Relaxed crystal structures

Pd7Se2 (P21/c), relaxed in PBE:
{"group": "P2_1/c", "cell": {"a": 5.62, "b": 5.426, "c": 9.551, "beta": 93.49}, "sites": [["Pd", "2a", 0, 0, 0], ["Pd", "4e", 0.0722, 0.1569, 0.292], ["Pd", "4e", 0.2947, 0.0816, 0.5731], ["Pd", "4e", 0.4687, 0.5983, 0.6488], ["Se", "4e", 0.2736, 0.7272, 0.8781]]}

Pd4Se (P-421c), relaxed in PBE:
{"group": "P-42_1c", "cell": {"a": 5.307, "c": 5.741}, "sites": [["Pd", "8e", 0.3711, 0.2323, 0.1554], ["Se", "2a", 0, 0, 0]]}

Pd5HgSe (P4/mmm), relaxed in PBE:
{"group": "P4/mmm", "cell": {"a": 4.075, "c": 7.158}, "sites": [["Pd", "1a", 0, 0, 0], ["Pd", "4i", 0, 0.5, 0.2871], ["Hg", "1c", 0.5, 0.5, 0], ["Se", "1b", 0, 0, 0.5]]}

Pd6Se (P4/mmm), relaxed in PBE:
{"group": "P4/mmm", "cell": {"a": 3.997, "c": 7.148}, "sites": [["Pd", "1a", 0, 0, 0], ["Pd", "4i", 0, 0.5, 0.2807], ["Pd", "1c", 0.5, 0.5, 0], ["Se", "1b", 0, 0, 0.5]]}

Pd8Se (Cmmm), relaxed in PBE:
{"group": "Cmmm", "cell": {"a": 3.971, "b": 18.262, "c": 3.99}, "sites": [["Se", "2a", 0, 0, 0], ["Pd", "4i", 0, 0.4138, 0], ["Pd", "4j", 0, 0.0859, 0.5], ["Pd", "4i", 0, 0.195, 0], ["Pd", "4j", 0, 0.3024, 0.5]]}

RhPd7Se (Amm2), relaxed in PBE:
{"group": "Amm2", "cell": {"a": 3.919, "b": 4.015, "c": 18.168}, "sites": [["Se", "2a", 0, 0, 0], ["Pd", "2a", 0, 0, 0.4126], ["Pd", "2a", 0, 0, 0.5825], ["Pd", "2a", 0, 0, 0.1914], ["Pd", "2a", 0, 0, 0.8018], ["Rh", "2b", 0.5, 0, 0.0821], ["Pd", "2b", 0.5, 0, 0.9117], ["Pd", "2b", 0.5, 0, 0.2992], ["Pd", "2b", 0.5, 0, 0.6925]]}

Pd6Pt2Se (Cmmm), relaxed in PBE:
{"group": "Cmmm", "cell": {"a": 3.968, "b": 18.449, "c": 3.965}, "sites": [["Se", "2a", 0, 0, 0], ["Pd", "4i", 0, 0.4128, 0], ["Pd", "4j", 0, 0.0873, 0.5], ["Pt", "4i", 0, 0.196, 0], ["Pd", "4j", 0, 0.3024, 0.5]]}

BiPdSe (P213), relaxed in PBE:
{"group": "P2_13", "cell": {"a": 6.536}, "sites": [["Pd", "4a", 0.9866, 0.9866, 0.9866], ["Bi", "4a", 0.6298, 0.6298, 0.6298], ["Se", "4a", 0.3817, 0.3817, 0.3817]]}

Pd9Se (Cmmm), relaxed in PBE:
{"group": "Cmmm", "cell": {"a": 3.97, "b": 40.527, "c": 3.979}, "sites": [["Pd", "2a", 0, 0, 0], ["Pd", "2c", 0.5, 0, 0.5], ["Pd", "4i", 0, 0.4509, 0], ["Pd", "4j", 0, 0.0474, 0.5], ["Pd", "4i", 0, 0.098, 0], ["Pd", "4j", 0, 0.4019, 0.5], ["Se", "4i", 0, 0.363, 0], ["Pd", "4i", 0, 0.1759, 0], ["Pd", "4j", 0, 0.324, 0.5], ["Pd", "4i", 0, 0.2749, 0], ["Pd", "4j", 0, 0.2264, 0.5]]}

Pd8PtSe (Cmmm), relaxed in PBE:
{"group": "Cmmm", "cell": {"a": 3.975, "b": 40.535, "c": 3.979}, "sites": [["Pt", "2a", 0, 0, 0], ["Pt", "2c", 0.5, 0, 0.5], ["Pd", "4i", 0, 0.4508, 0], ["Pd", "4j", 0, 0.0474, 0.5], ["Pd", "4i", 0, 0.0981, 0], ["Pd", "4j", 0, 0.4018, 0.5], ["Se", "4i", 0, 0.3628, 0], ["Pd", "4i", 0, 0.176, 0], ["Pd", "4j", 0, 0.3239, 0.5], ["Pd", "4i", 0, 0.2749, 0], ["Pd", "4j", 0, 0.2264, 0.5]]}
